Relaxed structures: Pm-3m MgPd(110) on C2/m Sc2Si2O7(110)

7 cells of MgPd(110) on 4 of Sc2Si2O7(110), with [2-21] along [001]; the film is strained by +3.2% and −1.6% in the plane and −0.5% along its normal. The learned potential PET-MAD placed the film on the substrate, for up to three pairs of terminations. DFT then relaxed up to 6 Å on each side of the interface, with the rest of the substrate held and the rest of the film rigid, and the same atoms of each slab alone.

The interface (42 Mg, 112 O, 42 Pd, 32 Sc and 32 Si atoms), relaxed in r2SCAN+rVV10:
260
Lattice="9.362 0 0 -1.4331 10.609 0 0 0 46.08" pbc="T T F"
O 4.284 2.594 6.803
O 8.965 2.594 6.803
O 3.568 7.899 6.803
O 8.249 7.899 6.803
O 2.627 0.288 7.038
O 7.308 0.288 7.038
O 1.91 5.593 7.038
O 6.591 5.593 7.038
Sc 1.027 3.838 7.475
Sc 5.708 3.838 7.475
Sc 0.31 9.142 7.475
Sc 4.991 9.142 7.475
Si 3.384 1.568 7.684
Si 8.065 1.568 7.684
Si 2.668 6.873 7.684
Si 7.349 6.873 7.684
O 2.278 2.558 8.451
O 6.959 2.558 8.451
O 1.561 7.863 8.451
O 6.242 7.863 8.451
O 4.35 1.012 8.885
O 9.031 1.012 8.885
O 3.634 6.317 8.885
O 8.315 6.317 8.885
O 0.387 4.141 9.339
O 5.068 4.141 9.339
O -0.33 9.445 9.339
O 4.351 9.445 9.339
Si 0.214 0.021 10.03
Si 4.895 0.021 10.03
Si -0.503 5.325 10.03
Si 4.178 5.325 10.03
Sc 1.796 2.886 10.469
Sc 6.477 2.886 10.469
Sc 1.079 8.191 10.469
Sc 5.761 8.191 10.469
O 2.916 4.656 10.811
O 7.597 4.656 10.811
O 2.199 9.961 10.811
O 6.88 9.961 10.811
O 1.131 0.978 10.98
O 5.812 0.978 10.98
O 0.415 6.282 10.98
O 5.096 6.282 10.98
O 3.193 2.13 11.961
O 7.874 2.13 11.961
O 0.66 3.803 11.962
O 5.341 3.803 11.962
O 2.477 7.435 11.961
O 7.158 7.435 11.961
O -0.057 9.108 11.962
O 4.624 9.108 11.962
Sc 2.531 0.199 12.393
Sc 7.212 0.199 12.393
Sc 1.815 5.504 12.393
Sc 6.496 5.504 12.393
Si 4.122 3.158 12.826
Si 8.803 3.158 12.826
Si 3.406 8.462 12.826
Si 8.087 8.462 12.826
O 3.193 4.277 13.567
O 7.874 4.277 13.567
O 2.477 9.582 13.567
O 7.158 9.582 13.567
O 0.191 2.305 13.967
O 4.872 2.305 13.967
O -0.526 7.609 13.967
O 4.155 7.609 13.967
O 1.869 0.332 14.367
O 6.551 0.332 14.367
O 1.153 5.636 14.367
O 5.834 5.636 14.367
Si 0.941 1.451 15.107
Si 5.622 1.451 15.107
Si 0.224 6.756 15.107
Si 4.905 6.756 15.107
Sc 2.531 4.41 15.541
Sc 7.212 4.41 15.541
Sc 1.815 9.714 15.541
Sc 6.496 9.714 15.541
O 4.403 0.806 15.971
O 9.084 0.806 15.971
O 1.869 2.479 15.972
O 6.551 2.479 15.972
O 3.687 6.11 15.971
O 8.368 6.11 15.971
O 1.153 7.783 15.972
O 5.834 7.783 15.972
O 3.91 3.63 17.049
O 8.591 3.63 17.049
O 3.193 8.935 17.049
O 7.874 8.935 17.049
O 1.376 5.303 17.05
O 6.057 5.303 17.05
O 0.66 10.608 17.05
O 5.341 10.608 17.05
Sc 3.248 1.7 17.481
Sc 7.929 1.7 17.481
Sc 2.531 7.004 17.481
Sc 7.212 7.004 17.481
Si 0.158 4.657 17.914
Si 4.839 4.657 17.914
Si -0.559 9.962 17.914
Si 4.122 9.962 17.914
O -0.055 0.473 18.655
O 4.626 0.473 18.655
O -0.771 5.777 18.655
O 3.91 5.777 18.655
O 0.907 3.804 19.055
O 5.588 3.804 19.055
O 0.191 9.109 19.055
O 4.872 9.109 19.055
O 2.586 1.832 19.455
O 7.267 1.832 19.455
O 1.869 7.136 19.455
O 6.551 7.136 19.455
Si 1.657 2.951 20.195
Si 6.338 2.951 20.195
Si 0.941 8.256 20.195
Si 5.622 8.256 20.195
Sc 3.965 0.605 20.629
Sc 8.646 0.605 20.629
Sc 3.248 5.91 20.629
Sc 7.929 5.91 20.629
O 0.452 2.302 21.054
O 5.134 2.308 21.071
O 2.602 3.951 21.077
O 7.285 3.971 21.057
O -0.267 7.604 21.067
O 4.394 7.618 21.059
O 1.872 9.26 21.074
O 6.558 9.261 21.067
O -0.783 10.467 21.924
O 3.921 10.434 21.971
O 0.007 5.1 22.098
O 4.661 5.148 22.061
O 2.904 1.391 22.234
O 7.509 1.501 22.198
O 2.146 6.763 22.249
O 6.822 6.78 22.218
Sc 4.015 3.209 22.54
Sc 3.276 8.536 22.543
Sc 8.709 3.183 22.553
Sc 7.988 8.539 22.562
Si 1.583 0.748 22.924
Si 6.249 0.785 22.948
Si 0.896 6.084 23.047
Si 5.575 6.102 23.027
O 0.847 1.972 23.69
O -0.074 7.196 23.736
O 5.305 1.815 23.787
O 4.665 7.263 23.758
O 0.487 10.089 23.897
O 5.472 10.268 23.896
O 6.243 5.082 24.112
O 1.507 5.182 24.262
O 3.752 3.772 24.475
O 8.297 3.425 24.553
O 7.328 8.686 24.581
O 2.658 8.949 24.605
Si 7.117 4.322 25.247
Si 1.352 9.753 25.237
Si 6.4 9.91 25.172
Si 2.666 4.693 25.291
Sc -0.89 7.357 25.593
Sc 4.007 7.836 25.623
O 8.67 0.56 25.693
Sc 4.503 2.202 25.693
Sc 0.32 2.279 25.674
O 3.079 0.599 25.914
O 6.243 3.285 26.143
O 7.882 5.474 26.096
O 3.354 5.946 26.065
O 0.462 8.77 26.188
O 5.319 9.284 26.207
O 2.061 3.529 26.261
Mg 7.096 2.258 27.891
Mg 2.302 0.611 27.989
Mg 8.112 5.236 28.101
Mg 4.936 9.789 28.101
Mg 2.759 3.626 28.201
Mg 3.914 6.489 28.225
Mg -0.159 8.402 28.232
Pd 6.587 7.505 28.318
Pd 9.002 0.034 28.381
Pd 0.238 2.783 28.418
Pd 2.498 8.812 28.389
Pd 4.692 1.499 28.453
Pd 5.414 4.343 28.456
Pd 1.266 6.058 28.478
Pd 6.77 0.675 30.375
Pd 2.523 2.123 30.439
Pd 7.654 3.678 30.378
Pd -0.755 6.745 30.414
Pd 4.468 8.194 30.402
Mg 7.009 9.032 30.439
Pd 0.257 9.795 30.427
Mg 0.85 4.438 30.5
Pd 3.423 5.142 30.466
Mg 6.047 5.942 30.452
Mg 2.806 10.45 30.482
Mg -0.037 1.377 30.553
Mg 5.098 2.93 30.574
Mg 1.851 7.471 30.556
Mg 7.223 2.165 32.639
Mg 8.145 5.197 32.625
Mg 3.957 6.713 32.645
Pd 6.528 7.474 32.64
Mg -0.274 8.229 32.638
Mg 4.89 9.734 32.615
Mg 2.093 0.643 32.671
Pd 4.663 1.382 32.683
Pd 0.424 2.917 32.684
Mg 2.997 3.658 32.669
Pd 5.573 4.447 32.704
Pd 1.377 5.936 32.701
Pd 2.303 8.988 32.701
Pd 7.452 10.491 32.704
Pd 6.769 0.643 34.872
Mg -0.02 1.401 34.872
Pd 2.552 2.159 34.872
Mg 5.125 2.917 34.872
Pd 7.697 3.674 34.872
Mg 0.908 4.432 34.872
Pd 3.48 5.19 34.872
Mg 6.053 5.948 34.872
Pd -0.737 6.705 34.872
Mg 1.835 7.463 34.872
Pd 4.408 8.221 34.872
Mg 6.98 8.979 34.872
Pd 0.191 9.737 34.872
Mg 2.763 10.495 34.872
Mg 2.086 0.644 37.045
Mg 7.231 2.16 37.045
Mg 3.014 3.675 37.045
Mg 8.159 5.191 37.045
Mg 3.942 6.706 37.045
Mg -0.275 8.222 37.045
Mg 4.87 9.738 37.045
Pd 4.658 1.402 37.078
Pd 0.441 2.917 37.078
Pd 5.586 4.433 37.078
Pd 1.369 5.948 37.078
Pd 6.514 7.464 37.078
Pd 2.297 8.979 37.078
Pd 7.442 10.495 37.078
Pd 6.76 0.648 39.123
Pd 2.543 2.164 39.123
Pd 7.687 3.679 39.123
Pd 3.47 5.195 39.123
Pd -0.746 6.71 39.123
Pd 4.399 8.226 39.123
Pd 0.182 9.742 39.123
Mg -0.028 1.406 39.345
Mg 5.117 2.921 39.345
Mg 0.9 4.437 39.345
Mg 6.045 5.953 39.345
Mg 1.828 7.468 39.345
Mg 6.973 8.984 39.345
Mg 2.756 10.499 39.345

The strained slab of Pm-3m MgPd(110) alone (42 Mg and 42 Pd atoms), relaxed in r2SCAN+rVV10:
84
Lattice="9.362 0 0 -1.4331 10.609 0 0 0 25.6" pbc="T T F"
Mg 2.059 0.657 7.163
Mg 7.204 2.172 7.163
Mg 2.987 3.688 7.163
Mg 8.132 5.203 7.163
Mg 3.914 6.72 7.164
Mg -0.302 8.234 7.163
Mg 4.843 9.751 7.164
Pd 4.631 1.415 7.448
Pd 0.414 2.931 7.448
Pd 5.559 4.446 7.448
Pd 1.341 5.961 7.448
Pd 6.487 7.477 7.448
Pd 2.27 8.994 7.448
Pd 7.415 10.508 7.448
Pd 6.744 0.656 9.468
Mg -0.045 1.413 9.532
Pd 2.527 2.171 9.468
Mg 5.1 2.929 9.532
Pd 7.672 3.687 9.468
Mg 0.883 4.444 9.533
Pd 3.455 5.203 9.468
Mg 6.028 5.959 9.532
Pd -0.762 6.718 9.468
Mg 1.811 7.476 9.532
Pd 4.383 8.232 9.468
Mg 6.956 8.991 9.532
Pd 0.166 9.749 9.468
Mg 2.739 10.507 9.532
Mg 2.066 0.654 11.682
Pd 4.639 1.412 11.719
Mg 7.211 2.17 11.682
Pd 0.422 2.928 11.719
Mg 2.994 3.686 11.682
Pd 5.567 4.443 11.719
Mg 8.139 5.201 11.682
Pd 1.35 5.959 11.719
Mg 3.922 6.716 11.682
Pd 6.495 7.474 11.719
Mg -0.295 8.232 11.682
Pd 2.278 8.99 11.719
Mg 4.85 9.748 11.682
Pd 7.423 10.505 11.719
Pd 6.751 0.654 13.901
Mg -0.039 1.411 13.901
Pd 2.534 2.169 13.901
Mg 5.106 2.927 13.901
Pd 7.679 3.685 13.901
Mg 0.889 4.443 13.901
Pd 3.462 5.2 13.901
Mg 6.034 5.958 13.901
Pd -0.755 6.716 13.901
Mg 1.817 7.474 13.901
Pd 4.39 8.232 13.901
Mg 6.962 8.989 13.901
Pd 0.173 9.747 13.901
Mg 2.745 10.505 13.901
Mg 2.067 0.654 16.074
Pd 4.64 1.412 16.107
Mg 7.212 2.17 16.074
Pd 0.423 2.928 16.107
Mg 2.995 3.686 16.074
Pd 5.568 4.443 16.107
Mg 8.14 5.201 16.074
Pd 1.351 5.959 16.107
Mg 3.923 6.717 16.074
Pd 6.496 7.474 16.107
Mg -0.294 8.232 16.074
Pd 2.279 8.99 16.107
Mg 4.851 9.748 16.074
Pd 7.424 10.505 16.107
Pd 6.741 0.658 18.152
Pd 2.524 2.174 18.152
Pd 7.669 3.69 18.152
Pd 3.452 5.205 18.152
Pd -0.765 6.721 18.152
Pd 4.38 8.236 18.152
Pd 0.163 9.752 18.152
Mg -0.046 1.416 18.374
Mg 5.099 2.932 18.374
Mg 0.882 4.447 18.374
Mg 6.027 5.963 18.374
Mg 1.81 7.479 18.374
Mg 6.955 8.994 18.374
Mg 2.738 10.51 18.374
